Relaxed structures: BiOBr on ZrSe3

In the stack, the two sheets are strained by up to about 3% to share a cell.

The stack (Bi24Br24O24Se54Zr18), relaxed in r2SCAN+rVV10:
144
Lattice="11.6165 0 0 -0.1209 15.8037 0 0 0 29.4403" pbc="T T F"
Se 7.924 0.245 6.998
Se 5.71 1.037 7.016
Se 2.75 2.002 6.997
Se 0.536 2.795 7.016
Se 9.191 3.757 6.997
Se 6.977 4.549 7.013
Se 4.012 5.513 6.999
Se 1.798 6.305 7.017
Se 10.454 7.27 6.996
Se 8.24 8.063 7.015
Se 5.278 9.025 6.998
Se 3.063 9.818 7.014
Se 0.101 10.78 6.998
Se 9.504 11.572 7.016
Se 6.54 12.539 6.996
Se 4.326 13.331 7.016
Se 1.368 14.292 6.999
Se 10.77 15.085 7.014
Zr 1.019 0.639 8.647
Zr 7.458 2.396 8.645
Zr 2.282 4.149 8.648
Zr 8.722 5.907 8.645
Zr 3.545 7.664 8.646
Zr 9.988 9.417 8.647
Zr 4.809 11.176 8.646
Zr 11.25 12.93 8.646
Zr 6.073 14.686 8.648
Se 10.048 1.518 9.597
Se 4.871 3.272 9.605
Se 11.31 5.03 9.604
Se 6.132 6.785 9.598
Se 0.96 8.54 9.61
Se 7.396 10.299 9.595
Se 2.221 12.054 9.611
Se 8.665 13.807 9.595
Se 3.485 15.566 9.61
Se 6.829 0.641 10.637
Se 1.655 2.392 10.64
Se 8.093 4.15 10.639
Se 2.917 5.908 10.64
Se 9.359 7.659 10.637
Se 4.178 9.419 10.641
Se 10.625 11.174 10.639
Se 5.443 12.928 10.639
Se 0.271 14.684 10.64
Zr 4.24 1.521 11.603
Zr 10.685 3.269 11.594
Zr 5.503 5.032 11.594
Zr 0.334 6.776 11.601
Zr 6.765 8.546 11.587
Zr 1.598 10.293 11.605
Zr 8.035 12.051 11.588
Zr 2.855 13.811 11.606
Zr 9.304 15.56 11.584
Se 11.164 1.104 13.218
Se 8.952 1.908 13.218
Se 5.986 2.88 13.244
Se 3.772 3.675 13.243
Se 0.814 4.62 13.231
Se 7.254 6.387 13.198
Se 5.043 7.191 13.242
Se 11.469 8.921 13.228
Se 8.525 9.889 13.189
Se 3.346 11.662 13.236
Se 9.767 13.404 13.247
Se 7.557 14.21 13.196
Se 4.613 15.176 13.22
Se 2.516 0.152 13.281
Se 10.217 5.415 13.259
Se 2.072 8.142 13.263
Se 6.317 10.696 13.263
Se 1.123 12.436 13.256
Br 4.169 2.129 16.746
Br 0.3 2.164 16.746
Br 0.268 6.115 16.748
Br 4.132 6.081 16.745
Br 4.109 10.035 16.737
Br 0.204 14.014 16.739
Br 4.072 13.984 16.746
Br 8.03 2.148 16.77
Br 8.019 6.095 16.769
Br 7.975 10.048 16.781
Br 0.241 10.065 16.752
Br 7.955 13.996 16.783
Bi 2.245 0.168 18.335
Bi 6.114 0.172 18.342
Bi 9.992 0.169 18.342
Bi 2.215 4.121 18.336
Bi 6.085 4.12 18.341
Bi 9.96 4.121 18.341
Bi 2.185 8.072 18.335
Bi 6.053 8.073 18.341
Bi 9.931 8.07 18.342
Bi 2.154 12.022 18.335
Bi 6.023 12.021 18.342
Bi 9.901 12.024 18.343
O 0.311 0.172 19.601
O 4.18 0.169 19.601
O 8.054 0.171 19.603
O 2.23 2.146 19.576
O 6.099 2.145 19.579
O 9.976 2.149 19.579
O 0.281 4.124 19.601
O 4.15 4.12 19.601
O 8.024 4.122 19.603
O 2.2 6.098 19.576
O 6.07 6.096 19.578
O 9.946 6.099 19.579
O 0.251 8.074 19.602
O 4.12 8.071 19.601
O 7.993 8.072 19.603
O 2.17 10.049 19.576
O 6.038 10.046 19.579
O 9.916 10.05 19.58
O 0.221 12.026 19.602
O 4.089 12.021 19.602
O 7.963 12.023 19.604
O 2.139 14 19.576
O 6.008 13.998 19.58
O 9.886 14.002 19.58
Bi 0.295 2.146 20.84
Bi 4.163 2.146 20.841
Bi 8.039 2.146 20.841
Bi 0.265 6.097 20.84
Bi 4.134 6.097 20.84
Bi 8.006 6.097 20.841
Bi 0.234 10.048 20.84
Bi 4.103 10.048 20.841
Bi 7.978 10.048 20.841
Bi 0.205 13.999 20.842
Bi 4.074 13.999 20.84
Bi 7.945 13.999 20.84
Br 2.246 0.171 22.431
Br 6.118 0.17 22.43
Br 9.991 0.171 22.43
Br 2.216 4.122 22.431
Br 6.088 4.121 22.43
Br 9.961 4.122 22.43
Br 2.186 8.072 22.431
Br 6.058 8.072 22.43
Br 9.931 8.073 22.43
Br 2.156 12.024 22.431
Br 6.027 12.023 22.43
Br 9.9 12.024 22.43
